Relaxed crystal structures

PaCl4 (I41/amd), relaxed in r2SCAN:
{"group": "I4_1/amd", "origin": 2, "cell": {"a": 8.416, "c": 7.636}, "sites": [["Pa", "4a", 0, 0.75, 0.125], ["Cl", "16h", 0, 0.0619, 0.1966]]}

NaPaN2 (I41/amd), no spin, relaxed in r2SCAN:
{"group": "I4_1/amd", "origin": 2, "cell": {"a": 4.672, "c": 10.895}, "sites": [["Pa", "4a", 0, 0.75, 0.125], ["Na", "4b", 0, 0.25, 0.375], ["N", "8e", 0, 0.25, 0.0795]]}

PaAl2 (I41/amd), relaxed in r2SCAN:
{"group": "I4_1/amd", "origin": 2, "cell": {"a": 4.264, "c": 25.809}, "sites": [["Pa", "8e", 0, 0.25, 0.4606], ["Al", "8e", 0, 0.25, 0.625], ["Al", "8e", 0, 0.25, 0.9503]]}

CePa (I41/amd), relaxed in r2SCAN:
{"group": "I4_1/amd", "origin": 2, "cell": {"a": 4.715, "c": 9.118}, "sites": [["Pa", "4a", 0, 0.75, 0.125], ["Ce", "4b", 0, 0.25, 0.375]]}

PaSc (I41/amd), no spin, relaxed in r2SCAN:
{"group": "I4_1/amd", "origin": 2, "cell": {"a": 4.539, "c": 9.337}, "sites": [["Pa", "4a", 0, 0.75, 0.125], ["Sc", "4b", 0, 0.25, 0.375]]}

Ce5Pa (I41/amd), relaxed in r2SCAN:
{"group": "I4_1/amd", "origin": 2, "cell": {"a": 4.654, "c": 28.049}, "sites": [["Pa", "4a", 0, 0.75, 0.125], ["Ce", "4b", 0, 0.25, 0.375], ["Ce", "8e", 0, 0.25, 0.5417], ["Ce", "8e", 0, 0.25, 0.7079]]}

Ce3PaSc2 (I41/amd), relaxed in r2SCAN:
{"group": "I4_1/amd", "origin": 2, "cell": {"a": 4.665, "c": 28.714}, "sites": [["Pa", "4a", 0, 0.75, 0.125], ["Ce", "4b", 0, 0.25, 0.375], ["Sc", "8e", 0, 0.25, 0.5412], ["Ce", "8e", 0, 0.25, 0.7013]]}

Ce3PaSc2 (I41/amd), no spin, relaxed in r2SCAN:
{"group": "I4_1/amd", "origin": 2, "cell": {"a": 4.607, "c": 28.984}, "sites": [["Pa", "4a", 0, 0.75, 0.125], ["Ce", "4b", 0, 0.25, 0.375], ["Sc", "8e", 0, 0.25, 0.5411], ["Ce", "8e", 0, 0.25, 0.701]]}

Pa2O (I41/amd), relaxed in r2SCAN:
{"group": "I4_1/amd", "origin": 2, "cell": {"a": 4.988, "c": 8.894}, "sites": [["O", "4a", 0, 0.75, 0.125], ["Pa", "8e", 0, 0.25, 0.1446]]}

PaBC (I41/amd), relaxed in r2SCAN:
{"group": "I4_1/amd", "origin": 2, "cell": {"a": 3.546, "c": 24.436}, "sites": [["Pa", "8e", 0, 0.25, 0.1805], ["B", "8e", 0, 0.25, 0.0174], ["C", "8e", 0, 0.25, 0.0819]]}

PaScC2 (I41/amd), relaxed in r2SCAN:
{"group": "I4_1/amd", "origin": 2, "cell": {"a": 4.905, "c": 10.012}, "sites": [["Pa", "4a", 0, 0.75, 0.125], ["Sc", "4b", 0, 0.25, 0.375], ["C", "8e", 0, 0.25, 0.1182]]}

PaSi2 (I41/amd), no spin, relaxed in r2SCAN:
{"group": "I4_1/amd", "origin": 2, "cell": {"a": 3.945, "c": 14.268}, "sites": [["Pa", "4a", 0, 0.75, 0.125], ["Si", "8e", 0, 0.25, 0.2929]]}

PaBr4 (I41/amd), relaxed in r2SCAN:
{"group": "I4_1/amd", "origin": 2, "cell": {"a": 8.889, "c": 8.143}, "sites": [["Pa", "4a", 0, 0.75, 0.125], ["Br", "16h", 0, 0.062, 0.1973]]}
